Relaxed structures from a DFT study of one Ag atom on free-standing monolayer 1H-MoS2 with a vacancy of one Mo and three of its S neighbours (cut from the upper face)

They can include metastable forms and reference structures, such as a clean host or a free molecule. Learned potentials proposed many of the starting structures, and made any amorphous part.

A slab (Mo26S51), relaxed in r2SCAN+rVV10:
77
Lattice="14.2758 8.2421 0 -14.2758 8.2421 0 0 0 17" pbc="T T F"
S -3.184 12.786 6.91
S -0.009 12.787 6.88
S 3.166 12.786 6.91
S -3.171 1.864 6.96
S 3.152 1.864 6.96
S -1.578 4.538 7.002
S 1.561 4.538 7.003
S -4.775 4.585 6.992
S 4.757 4.585 6.993
S 7.927 4.585 6.98
S -6.342 7.331 6.992
S -3.171 7.318 7.002
S -0.009 7.284 7.024
S 3.153 7.318 7.003
S 6.324 7.331 6.992
S -9.508 7.373 6.951
S 9.491 7.373 6.952
S -1.581 10.047 6.997
S 1.564 10.047 6.997
S -7.926 10.081 6.993
S -4.761 10.059 6.986
S 4.743 10.059 6.986
S 7.908 10.081 6.993
S 6.331 12.827 6.979
S -12.866 7.496 7.378
S 12.85 7.498 7.381
Mo -1.604 13.716 8.381
Mo 1.587 13.716 8.381
Mo 4.762 2.753 8.545
Mo -9.556 5.516 8.506
Mo -6.362 5.502 8.545
Mo -3.182 5.485 8.549
Mo 6.345 5.502 8.545
Mo 9.538 5.516 8.506
Mo -11.049 8.272 8.493
Mo 11.031 8.273 8.494
Mo -6.336 10.994 8.54
Mo -3.176 10.986 8.533
Mo -0.009 11.007 8.532
Mo 3.158 10.986 8.533
Mo 6.318 10.994 8.54
Mo 9.496 10.995 8.544
Mo -1.633 2.715 8.552
Mo 1.616 2.715 8.552
Mo -0.009 5.434 8.569
Mo 3.165 5.485 8.55
Mo -7.925 8.245 8.55
Mo -4.759 8.239 8.556
Mo -1.59 8.226 8.566
Mo 1.573 8.227 8.566
Mo 4.741 8.239 8.556
Mo 7.907 8.245 8.551
S -0.009 1.354 9.404
S -3.12 12.878 10.033
S 3.103 12.878 10.033
S -0.009 12.997 10.015
S -1.618 4.495 10.112
S 1.601 4.496 10.112
S -4.781 4.579 10.1
S 4.764 4.579 10.1
S 7.961 4.597 10.079
S -9.551 7.318 10.084
S -6.352 7.327 10.111
S -3.178 7.313 10.118
S -0.009 7.289 10.12
S 3.161 7.313 10.118
S 6.334 7.327 10.111
S 9.533 7.318 10.085
S -11.112 10.022 10.108
S 11.094 10.022 10.107
S -7.924 10.084 10.101
S -4.751 10.084 10.103
S -1.586 10.092 10.098
S 1.568 10.092 10.098
S 4.734 10.085 10.103
S 7.906 10.085 10.101
S 6.297 12.839 10.079

A slab (Mo26S51), relaxed in r2SCAN+rVV10:
77
Lattice="14.2758 8.2421 0 -14.2758 8.2421 0 0 0 17" pbc="T T F"
S -3.228 1.863 6.88
S 3.224 1.863 6.879
S -1.629 4.624 6.91
S 1.625 4.625 6.91
S -9.46 7.34 6.91
S 9.456 7.34 6.91
S -3.193 12.764 6.91
S -0.002 12.76 6.88
S 3.189 12.763 6.91
S -7.925 4.575 6.99
S -4.778 4.585 6.997
S 4.773 4.584 6.997
S 7.921 4.575 6.99
S -6.33 7.326 7.002
S -3.183 7.342 7.002
S -0.002 7.336 6.99
S 3.178 7.342 7.002
S 6.326 7.326 7.002
S -7.92 10.086 6.997
S -4.77 10.06 7.002
S -1.584 10.057 6.997
S 1.58 10.057 6.997
S 4.765 10.06 7.002
S 7.916 10.086 6.997
S -0.002 1.674 7.277
S -12.828 7.406 7.277
S 12.825 7.406 7.279
Mo -1.628 2.792 8.38
Mo 1.623 2.792 8.38
Mo -11.048 8.255 8.38
Mo 11.043 8.255 8.38
Mo -1.607 13.681 8.38
Mo 1.603 13.681 8.38
Mo -4.753 2.744 8.537
Mo 4.749 2.743 8.537
Mo -9.545 5.51 8.502
Mo -3.179 5.503 8.544
Mo -0.002 5.466 8.502
Mo 3.174 5.503 8.544
Mo 9.54 5.51 8.502
Mo -7.924 8.242 8.544
Mo 7.92 8.242 8.544
Mo -3.179 10.982 8.544
Mo -0.002 10.999 8.537
Mo 3.175 10.982 8.544
Mo -6.352 5.499 8.557
Mo 6.347 5.499 8.557
Mo -4.761 8.243 8.571
Mo -1.589 8.237 8.557
Mo 1.585 8.237 8.557
Mo 4.756 8.243 8.571
Mo -6.341 10.992 8.557
Mo 6.337 10.992 8.557
S -3.035 1.752 10.018
S 3.031 1.751 10.018
S -1.567 4.51 10.041
S 1.563 4.51 10.041
S -9.59 7.343 10.041
S 9.585 7.343 10.042
S -3.126 12.875 10.042
S 3.121 12.875 10.042
S -0.002 12.982 10.019
S -7.971 4.601 10.091
S -4.753 4.567 10.102
S 4.749 4.567 10.101
S 7.967 4.601 10.091
S -6.359 7.327 10.121
S -3.169 7.316 10.12
S -0.002 7.283 10.091
S 3.164 7.316 10.12
S 6.354 7.327 10.12
S -7.947 10.074 10.102
S -4.755 10.084 10.121
S -1.582 10.087 10.102
S 1.577 10.087 10.102
S 4.75 10.084 10.121
S 7.943 10.074 10.102

A slab (Mo26S51), relaxed in r2SCAN+rVV10:
77
Lattice="14.2758 8.2421 0 -14.2758 8.2421 0 0 0 17" pbc="T T F"
S -3.133 1.849 6.893
S -4.781 4.578 6.9
S -1.572 4.554 6.916
S 4.742 4.553 6.902
S -6.367 7.326 6.898
S -3.179 7.319 6.89
S -0.001 7.274 6.922
S 3.166 7.298 6.898
S 6.353 7.322 6.882
S 9.573 7.38 6.888
S 1.579 10.045 6.9
S -7.957 10.064 6.902
S -4.754 10.074 6.882
S -1.584 10.052 6.9
S 4.754 10.063 6.889
S 7.918 10.077 6.9
S -6.318 12.831 6.88
S -3.094 12.833 6.887
S 0.04 12.837 6.892
S 3.163 12.837 6.916
S 6.305 12.837 6.922
S 1.562 4.489 6.968
S -9.602 7.342 6.968
S -11.261 9.977 6.986
S -1.178 15.798 7.597
Mo -3.188 5.497 8.45
Mo 6.356 5.49 8.434
Mo -4.766 8.242 8.444
Mo 4.761 8.227 8.444
Mo 11.107 8.283 8.448
Mo -6.339 10.993 8.434
Mo 3.172 10.966 8.45
Mo -1.545 13.71 8.447
Mo -4.712 13.758 8.431
Mo -1.649 2.779 8.507
Mo -0.009 5.449 8.495
Mo -6.362 5.499 8.461
Mo 3.173 5.483 8.468
Mo -7.936 8.24 8.468
Mo -1.594 8.222 8.456
Mo 1.586 8.216 8.461
Mo 7.934 8.239 8.45
Mo -9.538 10.972 8.468
Mo -3.169 10.984 8.45
Mo -0.004 10.967 8.456
Mo 6.329 10.984 8.455
Mo 9.501 10.988 8.456
Mo 1.586 13.658 8.506
Mo 4.72 13.743 8.494
Mo 1.594 2.758 8.619
Mo -11.086 8.235 8.619
S -0.069 1.592 9.622
S 1.348 15.62 9.621
S -4.777 4.578 10.007
S -1.641 4.562 10.049
S 4.784 4.572 10.003
S -6.341 7.33 10.015
S -3.188 7.325 10.008
S -0.008 7.31 10.022
S 3.183 7.319 10.015
S 6.353 7.312 9.998
S 9.556 7.324 9.998
S 1.581 10.049 10.007
S 11.076 10.039 10.04
S -7.92 10.09 10.003
S -4.762 10.078 9.998
S -1.593 10.055 10.008
S 4.755 10.052 10.008
S 7.917 10.068 10.008
S -6.314 12.833 9.976
S -3.15 12.847 9.997
S -0.039 12.806 10.04
S 3.135 12.774 10.048
S 6.332 12.814 10.021
S 1.611 4.59 10.091
S -9.49 7.333 10.09
S -11.079 10.082 10.12

A slab (AgMo26S51, net moment 1 μB), relaxed in r2SCAN+rVV10:
78
Lattice="14.2758 8.2421 0 -14.2758 8.2421 0 0 0 17" pbc="T T F"
Ag 13.018 8.966 6.074
S -3.178 1.835 7.697
S -1.608 4.585 7.731
S 1.625 4.578 7.745
S 9.501 7.342 7.731
S -3.152 12.787 7.746
S -7.964 4.598 7.829
S -4.782 4.581 7.806
S 4.766 4.582 7.791
S -9.566 7.325 7.805
S -6.358 7.319 7.805
S -3.186 7.324 7.791
S 0.002 7.326 7.781
S 3.182 7.336 7.792
S 6.341 7.339 7.791
S -11.09 10.033 7.765
S -7.927 10.071 7.791
S -4.762 10.06 7.792
S -1.585 10.065 7.791
S 1.59 10.072 7.791
S 4.758 10.088 7.805
S 7.917 10.093 7.807
S -6.344 12.82 7.781
S 0.042 12.83 7.765
S 3.149 12.864 7.805
S 0.055 1.625 8.11
S -1.379 15.625 8.113
Mo -1.601 2.769 9.236
Mo 11.077 8.244 9.236
Mo -4.746 2.74 9.338
Mo 4.763 2.748 9.341
Mo 1.627 2.793 9.28
Mo -3.171 5.489 9.342
Mo 0.004 5.467 9.308
Mo 3.176 5.502 9.345
Mo 6.351 5.503 9.34
Mo -1.59 8.232 9.34
Mo 1.588 8.238 9.344
Mo 7.937 8.244 9.343
Mo -6.34 10.989 9.344
Mo -3.178 10.983 9.345
Mo 0.001 10.985 9.341
Mo -4.732 13.747 9.309
Mo -1.605 13.678 9.281
Mo -9.565 5.522 9.375
Mo -6.358 5.498 9.371
Mo -7.942 8.245 9.351
Mo -4.765 8.236 9.356
Mo -11.118 8.271 9.364
Mo 4.76 8.251 9.356
Mo 3.164 10.997 9.351
Mo 6.335 10.999 9.371
Mo 1.553 13.735 9.364
S -13.092 7.559 10.268
S -3.032 1.751 10.847
S 3.107 1.861 10.9
S -1.555 4.519 10.859
S -7.959 4.595 10.926
S -4.748 4.561 10.906
S 1.562 4.559 10.882
S 4.767 4.58 10.897
S 7.957 4.596 10.88
S -6.357 7.332 10.92
S -3.169 7.313 10.904
S -0.002 7.295 10.88
S 3.171 7.325 10.907
S 6.358 7.33 10.905
S 9.584 7.33 10.86
S -9.575 7.386 10.919
S -7.932 10.083 10.9
S -4.759 10.075 10.907
S -1.583 10.065 10.897
S 1.578 10.069 10.9
S 4.747 10.081 10.92
S 7.951 10.073 10.906
S 3.092 12.841 10.919
S -3.168 12.851 10.882
S -0.058 12.862 10.901

A slab (AgMo26S51, net moment 1 μB), relaxed in r2SCAN+rVV10:
78
Lattice="14.2758 8.2421 0 -14.2758 8.2421 0 0 0 17" pbc="T T F"
S 11.062 10.094 6.839
S 0.044 1.844 6.851
S -1.619 4.6 6.855
S 1.623 4.614 6.872
S -3.187 7.335 6.95
S 9.497 7.344 6.879
S 0 7.354 6.927
S -6.355 12.811 6.942
S -3.161 12.781 6.904
S -4.785 4.58 6.962
S 4.754 4.561 6.952
S -9.581 7.29 7.025
S -6.367 7.316 6.99
S 3.179 7.343 6.955
S 6.336 7.333 6.955
S -11.105 9.955 6.975
S -7.947 10.054 6.974
S -4.768 10.062 6.963
S -1.578 10.092 6.956
S 1.59 10.1 6.971
S 4.755 10.096 6.989
S 7.915 10.087 6.968
S 6.32 12.83 7.021
S 0.101 12.884 6.972
S 3.166 12.889 7.02
S -1.483 15.561 7.013
Mo -1.59 2.746 8.332
Mo 1.548 2.793 8.366
Mo -0.005 5.48 8.438
Ag -14.059 8.316 8.424
Mo 11.11 8.259 8.357
Mo -1.619 13.721 8.419
Mo -4.738 2.735 8.496
Mo 4.735 2.736 8.516
Mo -3.164 5.484 8.486
Mo 3.165 5.492 8.495
Mo 6.34 5.494 8.501
Mo 9.538 5.507 8.463
Mo -4.761 8.238 8.525
Mo -1.589 8.246 8.497
Mo 1.583 8.247 8.506
Mo 4.758 8.244 8.525
Mo 7.943 8.238 8.499
Mo -6.351 10.987 8.515
Mo -3.176 10.993 8.511
Mo -0.003 11.01 8.52
Mo 3.166 11.004 8.547
Mo -6.343 5.488 8.55
Mo -11.09 8.186 8.637
Mo -7.946 8.238 8.551
Mo 6.348 10.987 8.553
Mo 4.741 13.742 8.597
Mo 1.621 13.754 8.626
S -3.022 1.763 9.97
S 3.055 1.875 10.049
S -1.539 4.486 9.977
S 1.523 4.53 10.002
S 7.952 4.6 10.041
S -0.008 7.292 10.03
S 9.618 7.342 9.995
S -3.168 12.873 10.034
S -4.72 4.554 10.068
S 4.747 4.578 10.059
S -6.335 7.328 10.097
S -3.156 7.306 10.059
S 3.159 7.314 10.065
S 6.362 7.32 10.065
S -7.947 10.09 10.08
S -4.759 10.08 10.074
S -1.589 10.074 10.065
S 1.562 10.071 10.077
S 4.755 10.062 10.098
S 7.971 10.053 10.073
S 6.36 12.808 10.125
S -0.084 12.887 10.072
S 1.519 15.602 10.134
S -9.504 7.348 10.161
S 3.142 12.799 10.154

A slab (AgMo26S51, net moment 1 μB), relaxed in r2SCAN+rVV10:
78
Lattice="14.2758 8.2421 0 -14.2758 8.2421 0 0 0 17" pbc="T T F"
S -0.001 1.974 6.819
S -1.622 4.653 6.936
S 1.62 4.654 6.935
S -11.06 10.095 6.917
S 11.058 10.095 6.918
S -0.001 12.751 6.94
S -4.774 4.574 7.04
S 4.772 4.574 7.04
S -9.459 7.322 6.971
S 9.458 7.322 6.972
S -0.001 7.358 7.037
S -3.192 12.759 6.977
S 3.19 12.759 6.977
S -6.329 7.316 7.063
S -3.182 7.339 7.059
S 3.18 7.339 7.059
S 6.327 7.316 7.063
S -7.918 10.068 7.052
S -4.768 10.053 7.066
S -1.586 10.058 7.06
S 1.583 10.058 7.06
S 4.766 10.053 7.066
S 7.917 10.068 7.052
S -6.356 12.803 7.052
S 6.354 12.802 7.051
S -1.477 15.627 7.241
S 1.476 15.627 7.239
Mo -1.584 2.782 8.372
Mo 1.582 2.782 8.372
Mo -11.058 8.231 8.437
Mo 11.055 8.231 8.438
Mo -1.6 13.68 8.444
Mo 1.597 13.68 8.444
Mo -0.001 5.479 8.531
Mo -6.344 5.484 8.613
Mo -3.17 5.484 8.582
Mo 3.168 5.484 8.582
Mo 6.342 5.484 8.613
Mo -7.931 8.228 8.603
Mo -4.759 8.232 8.631
Mo -1.587 8.235 8.615
Mo 1.585 8.234 8.615
Mo 4.757 8.232 8.631
Mo 7.929 8.228 8.603
Mo -9.538 10.972 8.572
Mo -6.347 10.979 8.618
Mo -3.178 10.98 8.609
Mo -0.001 10.997 8.6
Mo 3.176 10.981 8.609
Mo 6.345 10.979 8.618
Mo 9.536 10.972 8.573
Mo -4.737 13.739 8.566
Mo 4.735 13.739 8.566
Ag 0 0.429 8.925
S -3.008 1.757 10.037
S 3.006 1.757 10.036
S -4.736 4.546 10.149
S -1.539 4.477 10.061
S 1.537 4.476 10.061
S 4.734 4.546 10.149
S -9.598 7.33 10.105
S -0.001 7.277 10.144
S 9.596 7.33 10.106
S -3.124 12.873 10.107
S 3.122 12.873 10.107
S -0.001 12.978 10.084
S -6.358 7.313 10.177
S -3.162 7.293 10.172
S 3.16 7.293 10.172
S 6.356 7.313 10.177
S -7.967 10.063 10.155
S -4.757 10.073 10.181
S -1.58 10.081 10.165
S 1.578 10.081 10.165
S 4.754 10.074 10.181
S 7.964 10.062 10.155
S -6.318 12.829 10.151
S 6.316 12.829 10.15

A slab (AgMo26S51, net moment 1 μB), relaxed in r2SCAN+rVV10:
78
Lattice="14.2758 8.2421 0 -14.2758 8.2421 0 0 0 17" pbc="T T F"
S -3.212 1.854 6.796
S 3.183 1.85 6.784
S -1.628 4.618 6.826
S 1.607 4.633 6.82
S -12.643 7.299 6.799
S -9.446 7.315 6.803
S 9.463 7.343 6.826
S -3.208 12.776 6.821
S -0.011 12.802 6.787
S 3.216 12.765 6.804
S -7.902 4.562 6.886
S -4.767 4.58 6.907
S 4.75 4.584 6.902
S 7.902 4.577 6.895
S -6.331 7.325 6.903
S -3.184 7.346 6.909
S 6.321 7.326 6.908
S -0.013 7.353 6.896
S 3.167 7.351 6.907
S -7.943 10.088 6.891
S -4.782 10.065 6.907
S -1.595 10.079 6.904
S 1.567 10.077 6.893
S 4.766 10.062 6.904
S 7.925 10.081 6.906
S 0.007 1.627 7.229
S -1.405 15.664 7.23
Mo -1.616 2.787 8.304
Mo 1.581 2.817 8.303
Mo -11.076 8.209 8.255
Mo 11.053 8.248 8.304
Mo -1.648 13.706 8.306
Mo 1.628 13.729 8.257
Mo -4.746 2.74 8.448
Mo 4.718 2.734 8.43
Mo -9.52 5.496 8.393
Mo -0.011 5.483 8.411
Mo 9.521 5.51 8.412
Mo -7.937 8.244 8.434
Mo -0.009 11.03 8.432
Mo 3.168 10.994 8.435
Mo -6.346 5.495 8.461
Mo -3.177 5.507 8.454
Mo 3.158 5.511 8.451
Mo 6.328 5.496 8.461
Mo -4.767 8.246 8.473
Mo 4.75 8.247 8.472
Mo 7.918 8.24 8.454
Mo -1.596 8.255 8.463
Mo 1.575 8.257 8.459
Mo -6.364 10.992 8.458
Mo -3.194 10.994 8.452
Mo 6.344 10.99 8.461
S -3.028 1.748 9.937
S 2.991 1.726 9.907
S -9.59 7.327 9.929
S 3.136 12.884 9.931
S 0.001 13.031 9.91
S -1.567 4.522 9.957
S 1.546 4.537 9.963
S -7.958 4.594 9.996
S -4.75 4.568 10.01
S 4.725 4.558 10.002
S 7.942 4.597 9.995
S -6.37 7.33 10.016
S -3.174 7.328 10.025
S -0.01 7.306 9.996
S 3.154 7.331 10.022
S 6.342 7.326 10.024
S 9.576 7.338 9.957
S -7.975 10.071 9.998
S -4.773 10.087 10.022
S -1.585 10.113 10.004
S 1.567 10.112 9.999
S 4.743 10.092 10.017
S 7.945 10.071 10.01
S -3.157 12.877 9.964
Ag -12.835 7.412 10.216

A slab (AgMo26S51, net moment 1 μB), relaxed in r2SCAN+rVV10:
78
Lattice="14.2758 8.2421 0 -14.2758 8.2421 0 0 0 17" pbc="T T F"
S -1.604 4.617 6.869
S 1.621 4.585 6.916
S 9.517 7.321 6.912
S 11.095 10.054 6.863
S 0.051 1.778 6.991
S -4.779 4.55 6.971
S 4.764 4.554 6.966
S -9.55 7.286 6.989
S -6.35 7.297 6.983
S -3.182 7.322 6.96
S 0.008 7.335 6.951
S 3.186 7.319 6.975
S 6.342 7.315 6.971
S -11.107 9.976 6.955
S -7.933 10.05 6.974
S -4.756 10.054 6.976
S -1.582 10.061 6.985
S 1.591 10.063 6.988
S 4.759 10.071 6.995
S 7.925 10.067 6.985
S -6.332 12.803 6.966
S -3.114 12.789 6.961
S 0.043 12.82 6.976
S 3.136 12.85 7.017
S 6.316 12.81 7.013
S -1.227 15.677 7.514
Mo -1.579 2.771 8.344
Mo 1.561 2.765 8.422
Mo 11.113 8.213 8.396
Mo -6.347 5.47 8.547
Mo -3.17 5.475 8.497
Mo 0.003 5.473 8.47
Mo 3.177 5.476 8.52
Mo 6.351 5.478 8.52
Mo -7.935 8.22 8.533
Mo -4.76 8.221 8.533
Mo -1.586 8.219 8.52
Mo 1.592 8.222 8.529
Mo 4.764 8.227 8.541
Mo 7.941 8.221 8.521
Mo -9.529 10.967 8.518
Mo -6.341 10.971 8.527
Mo -3.174 10.965 8.544
Mo 0.002 10.965 8.549
Mo 9.552 10.95 8.509
Mo -4.72 13.732 8.501
Mo -1.566 13.665 8.523
Mo -11.079 8.215 8.575
Mo 3.168 10.978 8.55
Mo 6.347 10.973 8.556
Mo 1.539 13.706 8.591
Mo 4.724 13.736 8.57
S -12.981 7.514 9.648
S -2.981 1.73 10.007
S -1.553 4.505 10
S 1.542 4.534 10.039
S 9.601 7.325 10.032
Ag -0.151 1.262 10.137
S 3.077 1.844 10.061
S -4.728 4.535 10.071
S 4.761 4.554 10.076
S -9.532 7.349 10.121
S -6.343 7.307 10.095
S -3.166 7.287 10.075
S -0.001 7.28 10.06
S 3.173 7.296 10.088
S 6.364 7.305 10.085
S -1.588 10.036 10.094
S 1.585 10.04 10.097
S 7.972 10.044 10.082
S -7.942 10.065 10.078
S -4.764 10.052 10.093
S 4.759 10.054 10.108
S -6.318 12.82 10.062
S -3.17 12.828 10.088
S -0.044 12.812 10.133
S 3.108 12.811 10.123
S 6.338 12.807 10.111

A slab (AgMo26S51, net moment 1 μB), relaxed in r2SCAN+rVV10:
78
Lattice="14.2758 8.2421 0 -14.2758 8.2421 0 0 0 17" pbc="T T F"
Ag -13.116 7.571 6.805
S -3.222 1.86 6.921
S -1.624 4.607 6.968
S 1.627 4.603 7.012
S 7.913 4.579 7.045
S -0.009 7.341 7.046
S 9.473 7.345 6.968
S -11.108 10.028 7.048
S -3.174 12.773 7.011
S 0.038 12.848 7.048
S -7.964 4.598 7.09
S -4.795 4.589 7.056
S 4.75 4.585 7.065
S -9.571 7.321 7.082
S -6.373 7.327 7.075
S -3.198 7.338 7.052
S 3.17 7.35 7.065
S 6.321 7.343 7.052
S -7.948 10.077 7.066
S -4.78 10.063 7.065
S -1.595 10.078 7.065
S 1.575 10.086 7.066
S 4.744 10.098 7.075
S 7.903 10.1 7.056
S 3.15 12.87 7.082
S 0.081 1.668 7.331
S -1.408 15.578 7.323
Mo -1.612 2.756 8.426
Mo 11.083 8.259 8.426
Mo -1.638 13.675 8.548
Mo -4.749 2.741 8.585
Mo 1.615 2.822 8.55
Mo 4.745 2.753 8.621
Mo -9.554 5.516 8.646
Mo -6.363 5.498 8.634
Mo -3.183 5.494 8.592
Mo -0.007 5.475 8.567
Mo 3.166 5.518 8.621
Mo 6.338 5.511 8.607
Mo 9.53 5.511 8.566
Mo -4.778 8.239 8.626
Mo -1.603 8.239 8.607
Mo 1.575 8.25 8.616
Mo -11.135 8.255 8.649
Mo -7.956 8.251 8.628
Mo 4.751 8.26 8.626
Mo 7.926 8.252 8.592
Mo -6.357 10.995 8.616
Mo -3.196 10.983 8.62
Mo -0.012 10.998 8.621
Mo 3.152 11.006 8.628
Mo 6.332 11.003 8.634
Mo 1.561 13.758 8.65
S -12.967 7.485 9.866
S -3.022 1.744 10.063
S -1.571 4.489 10.084
S 7.946 4.61 10.145
S -0.019 7.297 10.145
S 9.603 7.358 10.083
S 3.087 1.874 10.175
S -7.95 4.59 10.195
S -4.746 4.559 10.159
S 1.544 4.583 10.156
S 4.757 4.592 10.17
S -6.365 7.331 10.188
S -3.179 7.308 10.168
S 3.162 7.342 10.181
S 6.357 7.341 10.168
S -9.567 7.368 10.194
S -7.947 10.089 10.177
S -4.777 10.075 10.181
S -1.598 10.069 10.17
S 1.564 10.08 10.177
S 4.745 10.089 10.188
S 7.954 10.072 10.159
S 3.112 12.843 10.194
S -3.198 12.855 10.155
S -0.081 12.874 10.174

A slab (Mo26S51), relaxed in r2SCAN+rVV10:
77
Lattice="14.2758 8.2421 0 -14.2758 8.2421 0 0 0 17" pbc="T T F"
S -3.2 1.848 6.879
S -1.613 4.598 6.91
S 9.487 7.34 6.909
S -7.964 4.598 7.024
S -4.786 4.58 6.997
S 1.638 4.569 6.951
S 4.774 4.585 6.994
S -9.558 7.331 7.003
S -6.355 7.32 7.003
S -3.186 7.327 6.986
S 0.005 7.317 6.979
S 3.185 7.332 6.992
S 6.338 7.337 6.986
S -11.078 10.046 6.96
S -7.919 10.075 6.992
S -4.758 10.059 6.992
S -1.584 10.056 6.993
S 1.591 10.062 6.992
S 4.76 10.085 7.003
S 7.917 10.097 6.997
S -6.335 12.821 6.979
S -3.138 12.781 6.951
S 0.037 12.812 6.959
S 3.149 12.854 7.003
S 0.066 1.599 7.377
S -1.352 15.627 7.377
Mo -1.597 2.765 8.381
Mo 11.083 8.243 8.379
Mo -4.74 2.737 8.532
Mo 1.646 2.785 8.493
Mo -3.176 5.49 8.533
Mo 0.006 5.457 8.506
Mo 6.36 5.506 8.54
Mo -1.589 8.223 8.539
Mo 1.591 8.229 8.545
Mo 7.933 8.247 8.532
Mo -9.504 10.996 8.545
Mo -6.331 10.992 8.545
Mo 0.002 10.974 8.544
Mo 3.166 10.991 8.55
Mo -1.588 13.666 8.492
Mo -4.723 13.75 8.505
Mo -9.566 5.523 8.57
Mo -6.358 5.497 8.567
Mo 3.185 5.504 8.551
Mo -7.936 8.247 8.55
Mo -4.763 8.235 8.556
Mo 4.763 8.249 8.556
Mo -11.11 8.29 8.552
Mo -3.174 10.974 8.55
Mo 6.336 11 8.567
Mo 1.542 13.718 8.552
S -13.101 7.563 9.402
S -3.017 1.741 10.014
S -1.565 4.496 10.033
S 9.6 7.349 10.032
S 3.13 1.856 10.107
S -7.961 4.596 10.121
S -4.745 4.56 10.098
S 1.569 4.56 10.085
S 4.778 4.585 10.101
S 7.969 4.603 10.079
S -6.355 7.329 10.119
S -3.168 7.306 10.103
S -0.001 7.282 10.079
S 3.176 7.326 10.111
S 6.365 7.333 10.103
S -9.576 7.387 10.112
S -7.921 10.084 10.101
S -4.756 10.071 10.111
S -1.582 10.053 10.1
S 1.582 10.059 10.1
S 4.751 10.081 10.118
S 7.954 10.071 10.098
S -3.164 12.845 10.084
S -0.043 12.845 10.107
S 3.091 12.84 10.112
